Relaxed structures: Fm-3m ScSb(100) on Pnma Sr2Ge(001)

7 cells of ScSb(100) on 3 of Sr2Ge(001), with [01-3] along [1-10]; the film is strained by +4.6% and −0.9% in the plane and −0.4% along its normal. The learned potential PET-MAD placed the film on the substrate, for up to three pairs of terminations. DFT then relaxed up to 6 Å on each side of the interface, with the rest of the substrate held and the rest of the film rigid, and the same atoms of each slab alone.

The interface (30 Ge, 28 Sb, 28 Sc and 60 Sr atoms), relaxed in r2SCAN+rVV10:
146
Lattice="5.1402 8.1103 0 -10.2805 8.1103 0 0 0 48" pbc="T T F"
Sr -1.284 3.68 7.06
Sr -6.424 11.79 7.06
Sr -1.284 11.79 7.06
Sr -3.863 7.034 7.701
Sr 1.278 7.034 7.701
Sr -3.863 15.145 7.701
Ge 1.282 2.035 7.857
Ge -3.858 10.145 7.857
Ge 1.282 10.145 7.857
Sr -1.289 1.112 9.458
Ge -6.433 6.03 9.497
Ge -1.293 6.03 9.497
Sr -6.429 9.222 9.458
Sr -1.289 9.222 9.458
Ge -6.433 14.14 9.497
Sr -3.858 3.962 10.307
Sr 1.282 3.962 10.307
Sr -3.858 12.072 10.307
Sr -8.995 7.959 11.747
Sr -3.855 7.959 11.747
Sr 1.285 7.959 11.747
Ge -1.285 2.056 12.449
Ge -6.425 10.166 12.449
Ge -1.285 10.166 12.449
Sr -6.425 5.287 12.671
Sr -1.285 5.287 12.671
Sr -6.425 13.398 12.671
Sr 1.285 2.823 14.176
Sr -3.855 10.933 14.176
Sr 1.285 10.933 14.176
Ge -3.855 6.054 14.398
Ge 1.285 6.054 14.398
Ge -3.855 14.164 14.398
Sr -6.425 8.261 15.1
Sr -1.285 8.261 15.1
Sr 3.855 8.261 15.1
Sr -1.285 4.206 16.532
Sr -6.425 12.316 16.532
Sr -1.285 12.316 16.532
Ge -8.995 10.109 17.234
Ge -3.855 10.109 17.234
Ge 1.285 10.109 17.234
Sr -3.855 6.878 17.456
Sr 1.285 6.878 17.456
Sr -3.855 14.988 17.456
Sr -1.285 1.232 18.961
Sr -6.425 9.343 18.961
Sr -1.285 9.343 18.961
Ge -6.425 6.111 19.183
Ge -1.285 6.111 19.183
Ge 3.855 6.111 19.183
Sr -3.855 3.904 19.885
Sr 1.285 3.904 19.885
Sr -3.855 12.015 19.885
Sr -8.995 7.959 21.317
Sr -3.855 7.959 21.317
Sr 1.285 7.959 21.317
Ge -1.285 2.056 22.019
Ge -6.425 10.166 22.019
Ge -1.285 10.166 22.019
Sr -6.425 5.287 22.241
Sr -1.285 5.287 22.241
Sr -6.425 13.398 22.241
Sr 1.285 2.823 23.746
Sr -3.855 10.933 23.746
Sr 1.285 10.933 23.746
Ge -3.855 6.054 23.968
Ge 1.285 6.054 23.968
Ge -3.855 14.164 23.968
Sr -6.401 8.229 24.654
Sr 3.855 8.242 24.697
Sr -1.305 8.268 24.665
Sr -6.426 12.26 26.004
Sr -1.289 4.087 26.107
Sr -1.249 12.222 26.133
Ge -8.99 10.078 26.782
Ge -3.781 10.051 26.808
Ge 1.282 10.127 26.84
Sr -3.823 6.909 27.045
Sr 1.25 7 27.015
Sr -3.831 15.085 26.976
Ge -6.466 14.099 28.51
Sr -6.383 9.213 28.627
Ge -6.458 6.029 28.702
Sr -1.201 1.033 28.822
Ge -1.247 5.892 28.76
Sr -1.25 9.166 28.841
Sr 1.388 4.144 29.091
Sr -3.868 12.307 29.112
Sr -3.775 4.145 29.281
Sc -6.909 6.459 31.488
Sc -1.159 5.571 31.619
Sb -1.917 2.495 31.829
Sb -4.812 15.251 31.76
Sb -6.298 9.511 31.887
Sb -4.076 5.96 32.036
Sb -0.387 8.391 31.967
Sb -2.617 11.671 31.985
Sb 1.733 4.789 32.138
Sc 2.548 7.641 32.129
Sc -3.392 8.842 32.249
Sc -5.669 12.408 32.232
Sc 1.032 1.857 32.263
Sc 0.302 11.189 32.395
Sc -1.877 2.533 34.907
Sb -1.17 5.401 34.891
Sb -7.037 6.555 34.86
Sc -0.423 8.242 34.937
Sc -6.313 9.409 34.925
Sc -2.635 11.813 34.949
Sc -4.791 15.239 34.888
Sb 1.038 1.91 35.038
Sc 1.731 4.841 34.995
Sc -4.103 5.983 34.955
Sb 2.53 7.725 34.985
Sb -3.37 8.878 35.036
Sb -5.57 12.349 35.028
Sb 0.313 11.179 35.109
Sb -1.898 2.498 37.849
Sb 1.774 4.816 37.849
Sb -4.101 5.974 37.849
Sb -0.429 8.291 37.849
Sb -6.304 9.45 37.849
Sb -2.632 11.767 37.849
Sb -4.835 15.243 37.849
Sc 1.041 1.919 37.934
Sc -1.162 5.395 37.934
Sc -7.036 6.554 37.934
Sc 2.51 7.712 37.934
Sc -3.365 8.871 37.934
Sc 0.307 11.188 37.934
Sc -5.568 12.347 37.934
Sc -1.897 2.506 40.661
Sc 1.775 4.823 40.661
Sc -4.1 5.981 40.661
Sc -0.428 8.299 40.661
Sc -6.303 9.457 40.661
Sc -2.631 11.774 40.661
Sc -4.834 15.25 40.661
Sb 1.043 1.923 40.938
Sb -1.16 5.399 40.938
Sb -7.035 6.558 40.938
Sb 2.511 7.716 40.938
Sb -3.363 8.875 40.938
Sb 0.308 11.192 40.938
Sb -5.566 12.351 40.938

The strained slab of Fm-3m ScSb(100) alone (28 Sb and 28 Sc atoms), relaxed in r2SCAN+rVV10:
56
Lattice="5.1402 8.1103 0 -10.2805 8.1103 0 0 0 22.4" pbc="T T F"
Sb -1.882 2.519 6.713
Sb 1.789 4.836 6.713
Sb -4.085 5.995 6.713
Sb -0.414 8.312 6.713
Sb -6.288 9.47 6.713
Sb -2.617 11.788 6.713
Sb -4.82 15.264 6.713
Sc 1.054 1.94 6.969
Sc -1.148 5.416 6.969
Sc -7.023 6.575 6.969
Sc 2.523 7.733 6.969
Sc -3.352 8.892 6.969
Sc 0.32 11.209 6.969
Sc -5.554 12.368 6.969
Sc -1.884 2.516 9.687
Sc 1.788 4.833 9.687
Sc -4.087 5.992 9.687
Sc -0.416 8.309 9.687
Sc -6.29 9.467 9.687
Sc -2.618 11.785 9.687
Sc -4.822 15.261 9.687
Sb 1.053 1.936 9.799
Sb -1.15 5.412 9.799
Sb -7.025 6.571 9.799
Sb 2.522 7.73 9.799
Sb -3.353 8.888 9.799
Sb 0.319 11.205 9.799
Sb -5.556 12.364 9.799
Sb -1.887 2.511 12.625
Sb 1.784 4.828 12.625
Sb -4.09 5.986 12.625
Sb -0.419 8.304 12.625
Sb -6.293 9.462 12.625
Sb -2.622 11.779 12.625
Sb -4.824 15.255 12.625
Sc 1.052 1.931 12.71
Sc -1.151 5.407 12.71
Sc -7.026 6.566 12.71
Sc 2.52 7.725 12.71
Sc -3.354 8.883 12.71
Sc 0.317 11.2 12.71
Sc -5.557 12.359 12.71
Sc -1.886 2.518 15.437
Sc 1.785 4.835 15.437
Sc -4.089 5.994 15.437
Sc -0.418 8.311 15.437
Sc -6.292 9.469 15.437
Sc -2.621 11.787 15.437
Sc -4.824 15.262 15.437
Sb 1.053 1.935 15.713
Sb -1.15 5.411 15.713
Sb -7.024 6.57 15.713
Sb 2.522 7.728 15.713
Sb -3.353 8.887 15.713
Sb 0.319 11.204 15.713
Sb -5.556 12.363 15.713
